Relaxed structures from a DFT study of Pt on Si's site in SiO2 (P3221)

They can include metastable forms, forms that only their symmetry keeps from distorting, and reference structures, such as a clean host or a free molecule. Many lattices were held, and may come from another functional. Learned potentials proposed many of the starting structures, and made any amorphous part.

A supercell with the defect (96 O, 1 Pt and 47 Si atoms, net moment 2 μB), relaxed in HSE06:
144
Lattice="-12.2981 4.2602 0 -2.4596 -12.7805 0 7.3788 4.2602 10.8321" pbc="T T T"
Si -6.043 -10.516 0.041
Pt -13.487 -6.294 0.024
Si -6.097 -1.998 0.011
Si -1.11 -1.95 -0.001
Si -8.494 -6.329 0.082
O -2.175 -6.119 0.496
O -11.821 -6.873 0.643
O -7.011 -6.043 0.643
O -9.574 -1.802 0.642
O -7.077 2.577 0.607
O -4.615 -10.28 0.743
O -4.642 -1.761 0.659
O -11.979 2.591 0.684
O -12.049 -2.562 1.102
O -2.15 -2.424 1.131
O -4.642 1.743 1.139
O -9.514 1.825 1.114
O -4.586 -6.803 1.161
O -7.107 -2.509 1.16
O -9.35 -6.855 1.347
O -2.061 -10.629 1.696
Si -1.209 -6.525 1.725
Si -6.027 -6.537 1.829
Si -8.563 -2.275 1.806
Si -3.599 -2.228 1.796
Si -6.096 2.027 1.771
Si -10.946 2.051 1.802
Si -10.848 -6.776 1.929
Si -3.667 -10.62 1.994
O -4.072 -3.621 2.446
O -11.449 0.641 2.397
O -6.67 0.658 2.391
O -6.55 -7.895 2.517
O -1.753 -7.843 2.469
O -9.093 -3.644 2.463
O -1.657 0.717 2.541
O -11.005 -5.425 2.794
O -1.127 -5.311 2.785
O -8.732 4.727 2.831
O -5.932 -5.394 2.964
O -8.48 -1.142 2.95
O -3.513 -1.109 2.957
O 1.455 -1.12 2.987
O -5.973 3.113 2.953
O -3.777 -9.487 3.137
Si -10.093 -4.316 3.534
Si -0.149 -4.25 3.497
Si -7.509 -8.546 3.641
Si -5.026 -4.225 3.597
Si -7.545 0.007 3.578
Si -2.593 0.015 3.648
Si -2.656 -8.444 3.665
Si -9.923 4.198 3.78
O -11.114 -3.234 4.156
O -5.991 -3.082 4.192
O -1.034 -3.079 4.155
O -8.47 -7.427 4.282
O -3.492 -7.255 4.333
O -8.497 1.112 4.267
O -3.572 1.093 4.331
O 1.437 1.129 4.31
O -9.189 -4.956 4.709
O 0.714 -4.962 4.656
O -6.55 -0.585 4.707
O -1.696 -9.148 4.755
O -4.109 -4.779 4.803
O -1.612 -0.604 4.766
O -4.161 3.591 4.826
O -9.174 3.532 5.036
Si 1.212 -6.35 5.294
Si -8.587 -6.279 5.401
Si -6.053 -1.972 5.362
Si -1.079 -2.002 5.353
Si 1.303 2.277 5.433
Si -3.607 -6.147 5.485
Si -8.566 2.13 5.517
Si -3.638 2.217 5.484
O -9.573 -1.934 5.806
O -7.137 -5.976 6.036
O -4.603 -1.769 6.036
O 0.374 -1.802 6.016
O -7.099 2.349 6.128
O -2.187 2.444 6.137
O 2.742 2.557 6.103
O -2.169 -5.923 6.166
O 0.278 -6.765 6.541
O -7.103 -2.45 6.486
O -2.092 -2.514 6.485
O -4.658 -6.678 6.583
O 0.296 1.765 6.585
O -7.105 6.01 6.584
O 2.756 -2.695 6.667
O -4.627 1.71 6.655
Si -8.593 -2.234 7.046
Si -3.543 -2.305 7.133
Si -6.124 -6.45 7.201
Si 1.303 -2.299 7.243
Si 3.755 2.038 7.248
Si -1.147 -6.528 7.255
Si -6.076 1.955 7.307
Si -1.144 1.968 7.271
O -3.957 -3.772 7.671
O -1.676 -7.934 7.839
O -9.031 -3.564 7.838
O 0.695 -3.629 7.901
O 3.236 0.672 7.917
O -4.145 4.947 7.868
O 3.607 -5.209 8.013
O -1.59 0.577 7.952
O -6.552 0.607 8.064
O -6.049 -5.288 8.321
O -3.446 -1.226 8.33
O 1.385 -1.126 8.349
O -1.082 3.101 8.417
O -6.025 3.171 8.362
O 3.877 3.171 8.389
O -1.025 -5.496 8.487
Si -4.967 -4.214 8.851
Si 4.497 -4.228 8.914
Si 2.368 -8.47 9.009
Si -2.568 -0.088 9.05
Si 2.277 0.024 9.037
Si -5.053 4.272 9.018
Si -0.138 4.251 9.026
Si -0.145 -4.296 9.096
O -5.728 -2.806 9.172
O 3.623 -3.006 9.503
O -1.061 5.408 9.65
O 1.447 -7.347 9.694
O -3.545 1.035 9.675
O 1.321 1.155 9.668
O -5.945 5.407 9.723
O -1.112 -3.198 9.764
O -4.151 -4.884 10.064
O -4.109 3.572 10.121
O 5.8 3.683 10.134
O 4.932 -5.064 10.228
O 0.854 -4.858 10.232
O 3.177 -0.573 10.24
O 0.792 3.655 10.202
O -1.719 -0.72 10.273
Si 3.699 -2.002 10.771
Si -3.631 2.193 10.799
Si -1.142 6.561 10.771

A supercell with the defect (96 O, 1 Pt and 47 Si atoms), relaxed in HSE06:
144
Lattice="-12.2981 4.2602 0 -2.4596 -12.7805 0 7.3788 4.2602 10.8321" pbc="T T T"
Pt -13.588 -6.46 0.01
Si -8.614 -6.252 0.01
Si -11.017 -2.036 0.001
Si -6.071 -2.011 -0.001
Si -8.561 2.319 0.009
O -12.002 2.495 0.646
O -7.096 2.582 0.626
O -4.531 -10.362 0.662
O -2.196 -5.954 0.722
O -9.568 -1.769 0.652
O -4.641 -1.744 0.689
O -7.221 -6.021 0.776
O -9.796 -6.68 1.018
O -4.694 -6.763 1.07
O -12.28 -5.583 1.116
O -7.099 -2.518 1.131
O -4.611 1.831 1.132
O -12.028 -2.512 1.16
O -2.175 -2.459 1.163
O -9.538 1.805 1.185
O -2.096 -11.154 1.63
Si -6.1 -6.531 1.81
Si -1.171 -6.526 1.825
Si -3.629 -2.271 1.828
Si -8.539 -2.25 1.795
Si -11.006 2.005 1.817
Si -6.077 2.055 1.768
Si -11.12 -6.405 1.901
Si -3.672 -10.812 1.955
O -1.741 -7.907 2.422
O -11.627 -7.843 2.427
O -4.103 -3.685 2.439
O -11.503 0.608 2.444
O -6.592 0.664 2.394
O -6.562 -7.93 2.46
O -9.046 -3.623 2.463
O -1.806 0.608 2.541
O -8.436 -1.114 2.937
O -6.022 3.152 2.947
O -3.654 -9.622 3.037
O -5.961 -5.438 2.985
O -1.049 -5.444 3.015
O -3.602 -1.197 3.034
O 1.316 -1.135 2.976
O -10.784 -5.461 3.161
Si -7.538 -8.506 3.606
Si -2.633 -8.51 3.617
Si -5.041 -4.282 3.613
Si -0.133 -4.268 3.614
Si -7.488 0.021 3.576
Si -10.053 4.281 3.605
Si -9.905 -4.228 3.683
Si -2.707 -0.043 3.703
O -8.465 -7.335 4.21
O -5.977 -3.121 4.213
O -1.088 -3.119 4.215
O -3.514 -7.334 4.258
O -10.862 -3.092 4.298
O -8.412 1.143 4.264
O -3.637 1.098 4.345
O 1.326 1.11 4.345
O -1.677 -9.139 4.75
O -6.52 -0.615 4.699
O -9.064 3.649 4.705
O -4.142 -4.872 4.818
O 0.798 -4.851 4.795
O -8.919 -4.795 4.827
O -1.733 -0.647 4.832
O -4.17 3.642 4.777
Si -3.6 -6.253 5.444
Si -8.505 -6.243 5.4
Si 1.316 -6.23 5.448
Si -6.053 -2.002 5.371
Si -1.161 -2.036 5.407
Si -8.519 2.301 5.381
Si -3.65 2.277 5.448
Si 1.29 2.282 5.446
O -7.036 -6.105 6.034
O 0.303 -1.786 6.02
O -2.178 2.531 6.046
O -7.066 2.65 5.991
O -2.166 -5.981 6.118
O -4.611 -1.796 6.062
O -9.551 -1.701 6.123
O 2.748 2.542 6.074
O -7.099 -2.494 6.49
O -7.079 6.058 6.541
O -4.593 -6.85 6.57
O 0.291 -6.755 6.577
O -2.142 -2.58 6.562
O 2.781 -2.451 6.554
O -4.64 1.835 6.638
O 0.285 1.841 6.626
Si -6.06 -6.641 7.189
Si -8.512 -2.27 7.218
Si -3.593 -2.308 7.203
Si 1.316 -2.24 7.188
Si 3.772 2.024 7.206
Si -6.134 2.081 7.178
Si -1.188 2.057 7.23
Si -1.144 -6.499 7.254
O -6.771 0.691 7.651
O -9.042 -3.663 7.83
O -4.087 -3.716 7.827
O 3.263 0.633 7.829
O -1.709 0.666 7.842
O -4.164 4.784 7.841
O -1.678 -7.876 7.892
O 0.812 -3.605 7.875
O 1.351 -1.093 8.32
O -5.977 -5.532 8.353
O 3.899 -5.471 8.429
O -1.02 -5.397 8.425
O -3.482 -1.194 8.359
O -6.089 3.112 8.418
O 3.852 3.116 8.392
O -1.14 3.181 8.389
Si -5.093 -4.329 8.919
Si -7.384 -0.063 8.933
Si 2.339 -8.521 9.013
Si -2.605 -0.006 9
Si 2.345 -0.017 8.983
Si -5.101 4.225 9.035
Si -0.167 4.287 9.041
Si -0.086 -4.245 9.053
O -6.188 -3.147 9.243
O 1.42 -7.376 9.675
O -1.047 -3.151 9.734
O -6.078 -0.663 9.685
O -3.549 1.107 9.676
O 1.454 1.113 9.7
O -6 5.396 9.677
O -1.078 5.45 9.693
O 4.038 -3.304 9.824
O 3.303 -0.747 10.048
O -1.62 -0.607 10.124
O 0.91 -4.858 10.172
O -4.249 -4.835 10.202
O -4.162 3.602 10.183
O 0.768 3.616 10.172
O 5.745 3.647 10.169
Si 1.373 -6.252 10.83
Si 3.799 -2.066 10.822
Si 6.221 2.259 10.831
